Relaxed point defects in AgAu2Sc3O6 (C2/m)

Each is one defect in a periodic cell, named by the atoms that it adds and removes. Nearby atoms may have rearranged, and its site needn't be the most stable one. Unless it was free, the lattice is the bulk crystal's, which may come from another functional.

Ag in place of one O atom (Ag6Au10O29Sc15, charge -2, atomic moments summing to 0.8 μB), loosely relaxed in r2SCAN:
60
Lattice="-7.4363 0 6.139 0 9.659 0 -6.5124 4.8295 -6.1441" pbc="T T T"
Au -6.527 11.237 -6.073
O -6.611 8.235 -4.198
O -6.529 11.17 -4.047
Sc -7.548 6.499 -3.411
Sc -4.709 7.999 -3.199
Sc -7.519 12.82 -3.197
Sc -10.308 8.073 -2.997
Sc -4.673 11.22 -2.961
Sc -7.484 9.64 -2.927
O -5.779 6.369 -2.618
Sc -4.561 4.821 -2.497
O -8.268 4.866 -2.403
O -8.372 7.926 -2.059
O -2.854 8.021 -2.076
O -11.164 12.908 -2.063
O -5.771 3.157 -2.014
O -2.575 4.814 -2.034
O -11.177 6.412 -1.985
O -11.199 9.639 -2.003
O -5.597 9.555 -2.046
O -8.388 11.316 -2.038
O -2.776 11.253 -2.039
Au -0.066 3.253 -0.056
Au -10.115 3.635 -0.081
Ag -7.79 5.166 -0.141
Au -3.065 1.731 -0.046
Au -5.08 5.966 -0.012
Au -8.323 7.997 -0.014
Au -2.91 7.963 -0.036
Ag -11.18 9.617 0.05
Ag -5.641 9.583 0.037
Au -8.321 11.19 -0.004
Ag -0.79 0.31 0.144
Au -5.679 3.139 0.065
Ag -2.578 4.787 0.099
Au -11.117 6.406 0.051
Ag -12.656 13.663 0.857
O -3.048 1.694 1.974
O -2.884 7.965 2.011
O -8.354 8.05 2.022
O -8.368 11.211 2.024
O -5.637 3.189 2.127
O -8.276 4.886 2.07
O -11.053 6.42 2.074
O -11.187 9.685 2.1
O -5.602 9.662 2.12
O -2.799 4.8 2.218
O -5.679 6.464 2.252
O -11.263 3.238 2.364
Sc -9.309 3.267 2.869
Sc -6.547 1.551 3.147
Sc -9.262 6.422 3.051
Sc -3.838 6.418 3.085
Sc -9.316 9.632 3.087
Sc -3.75 9.634 3.075
Sc -6.545 4.853 3.152
Sc -6.51 8.08 3.177
O -7.504 3.17 4.078
O -7.528 9.667 4.083
O -7.481 6.481 4.201

Ag in place of one Sc atom (Ag6Au10O30Sc14, charge -2), relaxed in r2SCAN:
60
Lattice="-7.4363 0 6.139 0 9.659 0 -6.5124 4.8295 -6.1441" pbc="T T T"
Ag -6.511 4.832 -6.122
O -6.37 7.804 -4.205
O -6.359 11.524 -4.21
O -6.489 4.832 -4.031
Sc -10.222 4.83 -3.067
Sc -4.657 4.828 -3.092
Sc -7.44 6.445 -3.076
Sc -10.207 8.085 -3.081
Sc -4.673 8.085 -3.08
Ag -7.442 9.657 -3.08
Sc -10.209 11.233 -3.077
Sc -4.674 11.233 -3.075
Sc -7.441 12.872 -3.083
O -8.391 4.827 -2.127
O -2.784 4.829 -2.116
O -11.198 9.658 -2.089
O -5.563 3.214 -2.027
O -11.186 6.43 -2.047
O -5.56 6.443 -2.025
O -2.759 8.01 -2.049
O -5.333 9.659 -2.002
O -2.758 11.307 -2.047
O -8.509 11.511 -1.954
O -11.183 12.888 -2.047
O -8.52 7.794 -1.948
Au -2.78 1.633 -0.015
Au -5.584 3.199 0.003
Ag -8.368 4.828 -0.036
Ag -2.842 4.84 -0.045
Au -11.156 6.43 -0.01
Au -5.579 6.462 0.004
Au -8.419 7.966 0.037
Au -2.785 8.031 -0.017
Ag -11.156 9.659 -0.009
Ag -5.528 9.651 0.032
Au -8.419 11.352 0.032
Au -11.156 12.89 -0.009
O -2.807 1.615 2.013
O -11.131 3.228 2.029
O -5.612 3.18 2.035
O -3.037 4.829 1.988
O -11.134 6.43 2.03
O -5.61 6.478 2.037
O -2.809 8.043 2.012
O -8.347 4.828 2.062
O -8.371 8.063 2.062
O -11.121 9.659 2.071
O -5.584 9.658 2.104
O -8.372 11.255 2.059
Sc -9.293 3.243 3.045
Sc -6.495 4.828 3.027
Sc -9.293 6.414 3.042
Sc -6.513 1.585 3.081
Sc -6.512 8.074 3.086
Sc -9.312 9.66 3.099
O -7.434 3.232 4.068
O -7.435 6.425 4.066
O -7.459 9.659 4.065
Au -7.383 3.137 6.092
Au -7.379 6.526 6.089

Ag in place of one Sc atom (Ag6Au10O30Sc14, charge -1, atomic moments summing to 0.9 μB), relaxed in r2SCAN:
60
Lattice="-7.4363 0 6.139 0 9.659 0 -6.5124 4.8295 -6.1441" pbc="T T T"
Ag -6.501 4.831 -6.133
O -6.407 7.848 -4.202
O -6.401 11.478 -4.206
O -6.487 4.832 -4.038
Sc -4.655 4.829 -3.078
Sc -7.439 6.429 -3.078
Sc -4.67 8.068 -3.111
Ag -7.44 9.659 -3.079
Sc -4.671 11.253 -3.109
Sc -7.44 12.89 -3.08
Sc -10.208 8.065 -3.048
Sc -10.209 11.25 -3.046
O -8.392 4.828 -2.121
O -2.795 4.828 -2.088
O -11.184 9.658 -2.102
O -5.531 9.661 -2.085
O -5.564 3.207 -2.033
O -11.178 6.429 -2.047
O -5.564 6.453 -2.033
O -8.479 7.84 -1.951
O -2.791 8.027 -2.042
O -2.789 11.293 -2.043
O -8.472 11.471 -1.955
O -11.177 12.887 -2.049
Au -2.805 1.626 -0.011
Au -5.57 3.206 -0.002
Ag -8.383 4.827 -0.025
Ag -2.801 4.832 0
Au -11.158 6.428 -0.008
Au -5.567 6.459 -0.004
Au -8.416 7.967 0.042
Au -2.8 8.032 -0.01
Ag -11.159 9.657 -0.009
Ag -5.569 9.657 -0.013
Au -8.408 11.34 0.038
Au -11.161 12.886 -0.009
O -2.804 1.623 2.02
O -11.137 3.229 2.029
O -5.577 3.195 2.03
O -11.138 6.431 2.032
O -5.576 6.462 2.029
O -2.804 8.035 2.02
O -8.357 4.831 2.074
O -2.836 4.827 2.073
O -8.381 8.053 2.064
O -11.133 9.66 2.084
O -5.572 9.66 2.075
O -8.38 11.264 2.062
Sc -6.496 4.829 3.023
Sc -3.713 0 3.063
Sc -6.508 1.584 3.059
Sc -9.296 3.245 3.067
Sc -9.296 6.414 3.072
Sc -6.507 8.075 3.055
Sc -9.308 9.66 3.102
O -7.423 3.225 4.064
O -7.422 6.436 4.062
O -7.447 9.658 4.052
Au -7.4 3.144 6.088
Au -7.392 6.517 6.085

Sc in place of one O atom (Ag5Au10O29Sc16, charge +1), loosely relaxed in r2SCAN:
60
Lattice="-7.4363 0 6.139 0 9.659 0 -6.5124 4.8295 -6.1441" pbc="T T T"
Au -6.6 8.22 -5.43
O -6.324 4.95 -4.189
O -6.547 11.317 -4.181
Sc -4.646 11.275 -3.205
Sc -7.476 12.93 -3.195
Sc -7.504 6.428 -3.102
Sc -7.52 9.807 -3.024
Sc -4.592 8.119 -2.822
Sc -4.646 4.822 -2.665
O -8.326 4.839 -2.223
O -11.25 6.496 -2.204
O -5.677 3.141 -2.052
O -8.265 8.105 -2.146
O -5.653 9.718 -2.146
O -8.383 11.394 -2.058
O -2.738 4.894 -2.045
O -5.735 6.521 -1.952
O -2.747 8.001 -2.042
O -11.165 9.661 -2.037
O -2.849 11.284 -2.038
O -11.182 12.926 -1.974
Au -10.041 6.378 -0.114
Au -8.18 8.284 -0.06
Ag -0.648 9.236 -0.059
Au -2.809 1.664 -0.016
Au -5.57 3.199 -0.018
Ag -8.083 4.523 -0.036
Ag -2.728 4.863 0.036
Au -2.976 7.928 -0.012
Ag -11.165 9.46 0.043
Ag -5.599 9.725 -0.029
Au -8.427 11.31 -0.015
Au -5.676 6.494 0.083
Au -11.2 13.02 0.073
Sc -12.463 6.017 0.642
O -2.808 1.65 2.013
O -5.587 3.305 1.995
O -2.882 8.04 2.011
O -8.33 8.156 2.015
O -8.453 11.295 2.011
O -11.203 3.339 2.115
O -8.314 4.755 2.115
O -2.817 4.911 2.108
O -5.626 6.465 2.108
O -11.151 9.609 2.132
O -5.606 9.633 2.06
O -11.466 6.423 2.258
Sc -9.344 6.409 2.707
Sc -6.536 1.655 3.005
Sc -3.801 0.056 3.072
Sc -3.766 3.263 3.054
Sc -3.801 6.456 3.114
Sc -6.541 8.1 3.125
Sc -9.28 9.691 3.08
Sc -9.248 3.259 3.179
Sc -6.565 4.802 3.218
O -7.426 3.172 4.147
O -7.542 6.472 4.056
O -7.443 9.735 4.097
Au -7.495 6.395 6.071

Sc in place of one O atom (Ag5Au10O29Sc16, charge +3), loosely relaxed in r2SCAN:
60
Lattice="-7.4363 0 6.139 0 9.659 0 -6.5124 4.8295 -6.1441" pbc="T T T"
Au -6.602 8.241 -5.378
O -6.388 4.932 -4.178
O -6.536 11.3 -4.121
Sc -4.591 8.12 -3.057
Sc -4.633 11.272 -3.143
Sc -7.466 12.915 -3.146
Sc -7.506 6.418 -2.979
Sc -7.501 9.803 -2.941
Sc -4.622 4.792 -2.785
O -5.603 9.641 -2.163
O -8.356 4.825 -2.138
O -11.118 6.489 -2.093
O -5.615 6.521 -2.064
O -2.835 7.989 -2.058
O -11.165 9.666 -2.073
O -5.642 3.18 -2.046
O -2.754 4.882 -2.045
O -8.294 8.089 -2.048
O -2.811 11.306 -2.023
O -8.379 11.394 -2.018
O -11.162 12.935 -1.986
Au -10.445 6.632 -0.138
Ag -0.795 9.015 -0.103
Au -2.752 1.651 0.002
Au -5.582 3.214 -0.013
Ag -8.266 4.72 -0.018
Ag -2.731 4.832 0.046
Au -0.001 6.34 -0.002
Au -5.657 6.476 0.01
Au -3.115 7.874 -0.012
Au -8.218 8.184 0.015
Ag -11.148 9.659 0.007
Ag -5.595 9.691 -0.031
Au -8.384 11.323 0.02
Au -11.206 12.998 0.045
Sc -12.816 5.902 0.541
O -11.327 6.37 1.909
O -2.755 1.644 2.032
O -5.56 3.26 2.009
O -2.856 8.032 2.011
O -8.393 11.277 2.045
O -11.194 3.305 2.072
O -8.361 4.845 2.071
O -2.759 4.904 2.126
O -5.615 6.494 2.056
O -8.355 8.105 2.057
O -11.089 9.679 2.094
O -5.59 9.679 2.078
Sc -6.516 1.667 3.044
Sc -3.723 3.291 3
Sc -9.268 6.417 3.001
Sc -3.756 9.686 3.009
Sc -9.234 3.257 3.139
Sc -6.527 4.811 3.136
Sc -3.783 6.454 3.104
Sc -6.501 8.118 3.115
Sc -9.269 9.71 3.12
O -7.413 3.212 4.1
O -7.476 6.459 4.113
O -7.379 9.761 4.185

Sc in place of one O atom (Ag5Au10O29Sc16, charge +5), loosely relaxed in r2SCAN:
60
Lattice="-7.4363 0 6.139 0 9.659 0 -6.5124 4.8295 -6.1441" pbc="T T T"
O -6.477 4.991 -4.179
O -6.519 11.223 -4.095
Sc -7.459 12.905 -3.18
Sc -4.624 11.253 -3.091
Sc -10.284 11.29 -3.006
Sc -4.642 4.811 -2.889
Sc -4.506 8.114 -2.918
Sc -7.535 6.352 -2.765
Sc -7.531 9.831 -2.846
O -5.637 3.207 -2.076
O -8.388 4.747 -2.066
O -2.791 4.903 -2.077
O -11.047 6.512 -2.128
O -5.609 9.617 -2.139
O -11.145 9.657 -2.073
O -5.597 6.521 -2.042
O -2.753 8.016 -1.994
O -8.317 8.094 -2.012
O -2.766 11.319 -1.982
O -8.379 11.426 -1.997
O -11.166 12.941 -1.98
Ag -0.574 8.714 -0.155
Au -10.661 6.642 -0.123
Au -2.622 1.644 0.041
Au -5.545 3.229 -0.045
Au -0.542 3.439 0.031
Ag -8.342 4.701 0.025
Ag -2.918 4.978 0.041
Au -5.628 6.505 0.025
Au -3.073 7.969 0.027
Ag -11.078 9.678 0.024
Ag -5.601 9.683 -0.016
Au -13.867 10.994 0.043
Au -8.357 11.334 0.031
Au -11.234 12.977 0.043
Au -8.263 8.138 0.051
Sc -13.055 5.968 0.465
O -11.54 6.489 1.834
O -2.639 1.64 2.048
O -5.527 3.253 1.976
O -2.851 8.043 2.025
O -11.194 3.276 2.066
O -8.346 4.865 2.096
O -2.724 4.929 2.129
O -5.591 6.509 2.062
O -8.341 8.092 2.098
O -11.086 9.655 2.131
O -5.568 9.674 2.085
O -8.359 11.29 2.052
Sc -6.466 1.657 3.006
Sc -3.686 3.304 2.978
Sc -3.74 9.673 3.037
Sc -9.266 3.271 3.056
Sc -6.461 4.827 3.061
Sc -9.182 6.424 3.091
Sc -6.476 8.129 3.122
Sc -9.231 9.734 3.11
O -7.385 3.216 4.081
O -7.412 6.406 4.161
O -7.333 9.809 4.231

Sc in place of one O atom (Ag5Au10O29Sc16, charge -1), loosely relaxed in r2SCAN:
60
Lattice="-7.4363 0 6.139 0 9.659 0 -6.5124 4.8295 -6.1441" pbc="T T T"
Ag -6.576 4.84 -6.085
O -6.595 11.326 -4.093
O -6.535 4.694 -4.047
O -4.136 6.726 -3.61
Sc -7.605 6.287 -3.246
Sc -7.564 9.627 -3.191
Sc -4.678 11.174 -3.235
O -5.546 9.077 -3.107
Sc -4.747 4.771 -3.021
Sc -7.521 12.848 -2.971
O -8.375 7.952 -2.506
O -11.222 9.611 -2.181
O -5.596 3.098 -2.052
O -8.465 4.808 -2.105
O -2.883 4.863 -2.136
O -11.201 6.53 -2.142
O -8.419 11.206 -2.062
O -2.91 11.287 -2.086
O -11.204 12.796 -1.966
O -5.931 6.121 -1.852
O -2.787 8.135 -1.893
Sc -4.799 7.81 -1.803
Ag -10.329 9.75 -0.275
Au -7.54 8.515 -0.164
Au -2.906 1.56 -0.071
Ag -2.837 4.888 -0.075
Au -5.625 3.209 -0.024
Ag -8.464 4.633 0.005
Au -0.095 6.416 0.029
Au -9.949 6.973 -0.03
Ag -5.404 10.007 -0.004
Au -8.2 11.37 0.001
Au -11.205 12.853 0.034
Au -2.738 8.085 0.126
Au -5.901 6.194 0.182
Au -0.484 3.025 0.398
Sc -12.025 8.224 1.353
O -10.933 9.86 1.812
O -2.968 1.438 1.937
O -11.245 3.206 2.044
O -5.702 3.258 1.986
O -2.881 4.92 1.986
O -8.369 11.334 2.043
O -8.435 4.85 2.102
O -2.863 8.033 2.117
O -5.739 6.46 2.157
O -5.675 9.621 2.248
O -8.396 8.117 2.266
Sc -3.803 3.196 2.918
Sc -9.416 6.501 2.901
Sc -3.84 6.41 3.024
Sc -9.313 3.266 3.095
Sc -9.277 9.707 3.082
Sc -6.533 1.637 3.158
Sc -6.628 4.805 3.21
Sc -6.629 8.098 3.212
Sc -3.888 9.664 3.19
O -7.54 3.225 4.113
O -7.601 6.401 4.164
O -7.514 9.767 4.168

Sc in place of one O atom (Ag5Au10O29Sc16, charge -3), loosely relaxed in r2SCAN:
60
Lattice="-7.4363 0 6.139 0 9.659 0 -6.5124 4.8295 -6.1441" pbc="T T T"
Au -6.458 11.285 -6.021
Sc -7.526 6.14 -4.52
O -6.25 4.539 -4.143
O -6.536 11.277 -3.979
O -6.968 7.718 -3.546
Sc -4.754 7.904 -3.362
Sc -4.612 11.093 -3.066
Sc -4.535 4.859 -2.974
Sc -7.501 9.639 -2.959
Sc -7.459 12.931 -3.034
Sc -10.246 4.957 -2.873
O -8.156 5.252 -2.671
O -11.234 6.569 -2.227
O -5.598 9.471 -2.188
O -11.185 9.707 -2.083
O -2.74 11.217 -2.099
O -5.334 6.471 -2.028
O -8.4 11.302 -2.015
O -11.123 12.86 -1.986
O -2.753 4.696 -1.935
O -2.793 8.069 -1.919
O -8.625 8.285 -1.749
Sc -7.264 6.682 -1.629
Au -5.639 3.025 -0.889
Au -3.093 1.716 -0.155
Ag -8.262 4.262 -0.053
Ag -13.22 4.699 -0.124
Au -10.373 5.829 -0.039
Ag -11.212 9.731 0.004
Ag -5.574 9.804 -0.049
Au -8.379 11.174 0
Ag -2.823 4.853 0.085
Au -13.002 7.528 0.065
Au -2.783 8.088 0.085
Au -11.01 12.726 0.104
Au -5.893 5.404 0.295
Au -8.625 8.192 0.255
O -3.033 1.703 1.835
O -5.579 3.282 1.986
O -8.413 11.19 2.001
O -2.756 4.885 2.116
O -5.546 6.533 2.128
O -2.762 8.093 2.118
O -11.068 9.58 2.096
O -5.494 9.603 2.073
O -11.179 3.112 2.168
O -11 6.33 2.243
O -8.372 7.962 2.218
O -8.395 4.882 2.27
Sc -6.474 1.652 2.911
Sc -3.826 3.281 3.013
Sc -9.221 3.218 3.087
Sc -6.538 4.79 3.078
Sc -3.765 6.457 3.081
Sc -6.452 8.076 3.087
Sc -9.26 9.588 3.191
Sc -9.28 6.374 3.322
O -7.416 3.143 3.979
O -7.391 9.689 4.023
O -7.347 6.472 4.249

Sc in place of one Ag atom (Ag4Au10O30Sc16, charge +1, atomic moments summing to 0.7 μB), relaxed in r2SCAN:
60
Lattice="-7.4363 0 6.139 0 9.659 0 -6.5124 4.8295 -6.1441" pbc="T T T"
O -6.491 4.829 -4.138
O -6.51 8.026 -4.102
O -6.512 11.282 -4.105
Sc -4.65 8.068 -3.068
Sc -7.433 9.656 -3.095
Sc -10.229 11.235 -3.069
Sc -4.656 11.24 -3.066
Sc -7.447 12.88 -3.059
Sc -10.227 14.486 -3.075
Sc -4.631 4.825 -3.03
Sc -7.443 6.43 -3.039
O -8.366 4.824 -2.107
O -2.794 4.824 -2.1
O -11.167 9.652 -2.097
O -5.598 9.655 -2.096
O -5.579 3.214 -2.04
O -11.153 6.446 -2.05
O -5.575 6.437 -2.037
O -8.364 8.035 -2.042
O -2.772 8.037 -2.045
O -8.361 11.278 -2.039
O -2.771 11.275 -2.038
O -11.164 12.87 -2.038
Au -2.736 1.6 -0.004
Au -5.572 3.211 -0.004
Sc -13.914 4.843 -0.009
Ag -8.347 4.83 -0.008
Ag -2.778 4.83 -0.003
Au -11.214 6.424 -0.008
Au -5.567 6.453 0
Au -0.004 6.506 -0.004
Au -13.942 7.983 -0.006
Au -8.378 8.044 -0.007
Au -2.735 8.068 -0.002
Ag -11.159 9.667 -0.003
Ag -5.59 9.653 -0.003
Au -8.375 11.284 -0.005
Au -11.21 12.897 -0.003
O -2.778 1.612 2.031
O -11.172 3.208 2.031
O -5.579 3.206 2.029
O -11.172 6.437 2.035
O -5.579 6.444 2.035
O -8.367 8.048 2.029
O -2.792 8.035 2.04
O -8.368 11.263 2.031
O -8.342 4.823 2.087
O -2.774 4.829 2.092
O -11.144 9.659 2.093
O -5.574 9.654 2.095
Sc -6.495 1.602 3.03
Sc -6.5 8.05 3.032
Sc -9.312 9.653 3.041
Sc -9.286 3.24 3.057
Sc -3.713 3.246 3.062
Sc -6.508 4.826 3.091
Sc -9.291 6.414 3.051
O -7.429 3.195 4.094
O -7.435 6.455 4.092
O -7.446 9.654 4.128

Sc in place of one Au atom (Ag5Au9O30Sc16, charge +2), relaxed in r2SCAN:
60
Lattice="-7.4363 0 6.139 0 9.659 0 -6.5124 4.8295 -6.1441" pbc="T T T"
O -6.512 8.042 -4.172
O -6.506 4.847 -4.071
O -6.517 11.234 -4.131
Sc -4.66 4.824 -3.07
Sc -4.65 11.246 -3.072
Sc -7.447 12.899 -3.104
Sc -7.444 6.409 -3.022
Sc -4.637 8.074 -3.015
Sc -7.451 9.664 -3.012
O -5.588 3.2 -2.061
O -8.384 4.82 -2.102
O -2.801 4.828 -2.098
O -11.185 9.657 -2.093
O -5.589 9.662 -2.086
O -5.574 6.447 -2.035
O -11.181 6.469 -2.033
O -8.375 8.035 -2.026
O -2.772 8.034 -2.032
O -8.363 11.289 -2.046
O -2.757 11.299 -2.023
O -11.145 12.872 -2.036
Au -2.66 1.695 0.001
Au -5.574 3.199 -0.024
Ag -8.352 4.82 -0.014
Ag -2.812 4.851 -0.01
Au -11.283 6.528 -0.009
Au -5.571 6.452 0.001
Au -8.372 8.028 0.014
Au -2.777 8.043 -0.001
Sc -13.926 8.081 -0.01
Ag -5.6 9.635 0.006
Ag -11.105 9.696 -0.004
Ag 0 9.656 0
Au -13.94 11.111 -0.01
Au -8.361 11.283 -0.011
Au -11.162 12.878 -0.009
O -2.766 1.637 2.024
O -11.175 3.21 2.021
O -5.575 3.204 2.014
O -11.193 6.467 2.014
O -5.582 6.463 2.036
O -8.359 8.037 2.05
O -2.801 8.045 2.026
O -8.375 11.277 2.026
O -8.357 4.831 2.075
O -2.762 4.829 2.079
O -11.146 9.652 2.087
O -5.562 9.651 2.095
Sc -6.505 1.579 3.01
Sc -9.311 3.244 3.008
Sc -6.494 4.836 2.998
Sc -3.717 3.25 3.065
Sc -9.297 6.419 3.053
Sc -3.715 6.423 3.065
Sc -6.499 8.072 3.096
Sc -9.289 9.657 3.066
Sc -3.717 9.657 3.069
O -7.429 6.403 4.117
O -7.443 9.675 4.065
O -7.436 3.215 4.16

Sc in place of one Au atom (Ag5Au9O30Sc16, charge +1, atomic moments summing to 0.7 μB), relaxed in r2SCAN:
60
Lattice="-7.4363 0 6.139 0 9.659 0 -6.5124 4.8295 -6.1441" pbc="T T T"
O -6.497 4.832 -4.052
O -6.506 8.043 -4.141
O -6.511 11.262 -4.106
Sc -10.229 4.829 -3.074
Sc -4.658 4.827 -3.072
Sc -4.648 11.247 -3.067
Sc -7.438 12.9 -3.092
Sc -7.44 6.412 -3.047
Sc -4.642 8.076 -3.019
Sc -7.44 9.664 -3.033
O -8.384 4.827 -2.1
O -2.797 4.828 -2.101
O -11.174 9.661 -2.106
O -5.59 9.664 -2.081
O -5.577 3.207 -2.046
O -5.573 6.446 -2.032
O -11.173 6.465 -2.034
O -8.369 8.038 -2.034
O -2.773 8.034 -2.033
O -8.365 11.284 -2.046
O -2.763 11.296 -2.041
O -11.146 12.869 -2.04
Ag -0.024 0.009 -0.003
Au -2.686 1.68 -0.002
Au -5.579 3.202 -0.013
Ag -8.355 4.824 -0.014
Ag -2.801 4.849 -0.012
Au -11.254 6.503 -0.005
Au -5.579 6.452 0.001
Sc -13.895 8.013 -0.01
Au -8.378 8.034 0.002
Au -2.783 8.044 0
Ag -11.158 9.686 -0.004
Ag -5.592 9.65 0.008
Au -13.94 11.16 -0.006
Au -8.37 11.28 -0.015
Au -11.168 12.874 -0.009
O -2.784 1.631 2.039
O -11.17 3.213 2.023
O -5.577 3.207 2.023
O -11.184 6.464 2.024
O -5.58 6.456 2.033
O -8.368 8.035 2.034
O -2.796 8.045 2.03
O -8.375 11.276 2.019
O -8.356 4.834 2.074
O -2.759 4.83 2.078
O -11.146 9.653 2.097
O -5.559 9.655 2.095
Sc -6.509 1.581 3.023
Sc -9.302 3.242 3.016
Sc -6.5 4.836 3.026
Sc -3.715 3.249 3.064
Sc -9.29 6.42 3.061
Sc -3.714 6.421 3.061
Sc -6.506 8.07 3.086
Sc -9.292 9.659 3.062
O -7.448 9.663 4.04
O -7.434 3.209 4.128
O -7.43 6.432 4.098

Au in place of one O atom (Ag5Au11O29Sc15, charge +1), loosely relaxed in r2SCAN:
60
Lattice="-7.4363 0 6.139 0 9.659 0 -6.5124 4.8295 -6.1441" pbc="T T T"
Au -6.54 8.007 -6.118
Au -6.535 11.315 -6.112
Au -7.257 4.817 -4.945
O -6.565 8.021 -4.074
O -6.567 11.296 -4.067
Sc -4.608 4.832 -3.204
Sc -7.479 9.658 -3.152
Sc -4.686 8.081 -3.055
Sc -4.688 11.243 -3.053
Sc -7.528 6.527 -2.881
Sc -7.535 12.784 -2.865
O -5.604 3.303 -2.111
O -8.384 4.829 -2.064
O -2.901 4.826 -2.114
O -5.603 6.367 -2.111
O -11.235 9.662 -2.087
O -5.651 9.661 -2.094
O -11.157 6.485 -2.028
O -2.839 8.043 -1.988
O -8.426 8.115 -2
O -8.438 11.19 -2.002
O -2.834 11.273 -1.986
O -11.162 12.831 -2.029
Ag -12.768 4.858 -0.413
Au -5.621 6.403 -0.051
Au -2.86 1.667 0.047
Au -5.609 3.254 -0.049
Ag -8.359 4.826 0.048
Ag -2.868 4.818 -0.017
Au -10.962 6.682 0.007
Au -2.869 7.989 0.045
Au -8.371 8.082 0.033
Ag -11.216 9.663 0.013
Ag -5.595 9.66 -0.006
Au -8.378 11.242 0.026
Au -10.973 12.648 0.005
O -11.128 3.149 2.032
O -5.631 3.23 1.999
O -5.641 6.429 1.993
O -11.126 6.514 2.036
O -8.423 11.297 2.05
O -2.859 1.666 2.093
O -8.404 4.829 2.148
O -2.827 4.827 2.071
O -8.424 8.019 2.057
O -2.857 7.991 2.094
O -11.184 9.663 2.113
O -5.544 9.659 2.089
Sc -6.541 1.591 3.002
Sc -3.796 6.39 3.046
Sc -6.541 8.07 3.013
Sc -9.312 3.226 3.137
Sc -3.788 3.268 3.063
Sc -6.559 4.827 3.092
Sc -9.309 6.431 3.143
Sc -9.335 9.659 3.112
Sc -3.736 9.658 3.08
O -7.483 9.66 3.953
O -7.437 3.178 4.124
O -7.435 6.477 4.129

Au in place of one O atom (Ag5Au11O29Sc15, charge +3), loosely relaxed in r2SCAN:
60
Lattice="-7.4363 0 6.139 0 9.659 0 -6.5124 4.8295 -6.1441" pbc="T T T"
Au -5.815 7.499 -5.466
O -6.498 11.234 -4.109
O -6.45 4.784 -4.022
Sc -4.608 11.198 -3.075
Sc -7.41 12.872 -3.102
Sc -4.602 4.773 -3.008
Sc -7.46 6.295 -3.006
Sc -10.193 8.058 -3.047
Sc -7.499 9.748 -2.951
Sc -10.261 11.236 -3.036
Sc -4.459 8.041 -2.929
O -5.6 9.563 -2.151
O -8.364 4.786 -2.09
O -5.59 6.487 -2.077
O -8.271 8.008 -2.077
O -11.168 9.628 -2.075
O -5.555 3.138 -2.024
O -2.744 4.771 -2.018
O -11.067 6.411 -1.971
O -2.675 8.012 -1.977
O -8.358 11.306 -2.01
O -2.739 11.257 -2.021
O -11.148 12.861 -2.018
Au -1.235 3.994 -0.233
Au -2.699 1.633 0.001
Au -5.552 3.112 0.004
Ag -8.35 4.786 -0.008
Au -5.745 6.598 -0.026
Au -8.332 8.008 -0.017
Au -2.737 8.06 0.042
Ag -11.156 9.589 0.025
Ag -5.578 9.662 -0.02
Au -13.87 11.226 0.012
Au -8.329 11.251 0.013
Au -11.185 12.818 0.006
Ag -13.917 14.37 0.022
Ag -3.516 5.173 0.108
Au -10.955 6.329 0.061
O -2.73 1.605 2.023
O -11.165 3.179 2.031
O -5.498 3.151 2.028
O -5.586 6.455 2.003
O -8.348 8.002 2.024
O -8.321 11.218 2.025
O -8.336 4.827 2.067
O -11.056 6.392 2.095
O -2.781 8.015 2.05
O -11.083 9.608 2.126
O -5.535 9.654 2.087
O -2.76 4.843 2.153
Sc -9.231 3.196 2.989
Sc -6.472 4.756 3.039
Sc -3.722 9.632 3.048
Sc -6.474 1.584 3.131
Sc -9.202 6.365 3.105
Sc -6.482 8.063 3.061
Sc -9.22 9.644 3.06
O -7.408 3.188 4.013
O -7.353 6.409 4.139
O -7.407 9.63 4.08

Au in place of one O atom (Ag5Au11O29Sc15, charge -1), loosely relaxed in r2SCAN:
60
Lattice="-7.4363 0 6.139 0 9.659 0 -6.5124 4.8295 -6.1441" pbc="T T T"
Ag -6.524 14.449 -6.126
Au -6.073 7.48 -4.96
O -6.428 11.351 -4.101
O -6.541 4.702 -3.999
Sc -7.445 9.636 -3.404
Sc -4.597 4.812 -3.236
Sc -10.184 8.038 -2.987
Sc -4.612 11.209 -3.028
Sc -7.403 12.821 -2.977
Sc -7.437 6.288 -2.929
Sc -4.504 8.025 -2.886
Sc -10.225 11.195 -2.929
O -2.843 4.788 -2.212
O -5.659 9.57 -2.214
O -8.235 8.027 -2.108
O -8.283 11.153 -2.068
O -5.511 3.185 -2.016
O -8.41 4.743 -2.038
O -11.126 6.383 -2.014
O -5.546 6.403 -2.022
O -2.651 8.016 -1.963
O -11.203 9.601 -1.992
O -2.736 11.24 -2.019
O -11.143 12.889 -2.044
Au -1.031 4.253 -0.168
Ag -5.614 9.653 -0.09
Au -2.707 1.644 0.033
Au -5.547 3.13 0.006
Ag -8.405 4.785 0.038
Ag -3.49 5.056 0.018
Au -11.069 6.42 0.017
Au -5.711 6.544 0.014
Au -8.316 8.039 -0.049
Au -8.329 11.191 -0.036
Au -13.796 11.498 -0.022
Au -11.127 12.844 -0.014
Au -2.723 7.994 0.073
Ag -11.23 9.549 0.087
O -11.133 3.123 2.01
O -5.479 3.17 2.03
O -5.537 6.432 2.04
O -8.345 8.017 2
O -5.52 9.647 2.021
O -8.357 11.221 1.99
O -2.747 1.588 2.089
O -8.303 4.836 2.101
O -10.975 6.438 2.057
O -2.765 7.954 2.099
O -2.896 4.811 2.218
O -11.084 9.605 2.167
Sc -6.469 8.069 3.004
Sc -3.704 9.616 2.995
Sc -6.477 1.588 3.061
Sc -9.236 3.212 3.095
Sc -6.473 4.76 3.08
Sc -9.225 9.646 3.057
Sc -9.211 6.359 3.162
O -7.375 3.149 3.952
O -7.394 9.649 4.036
O -7.302 6.495 4.068
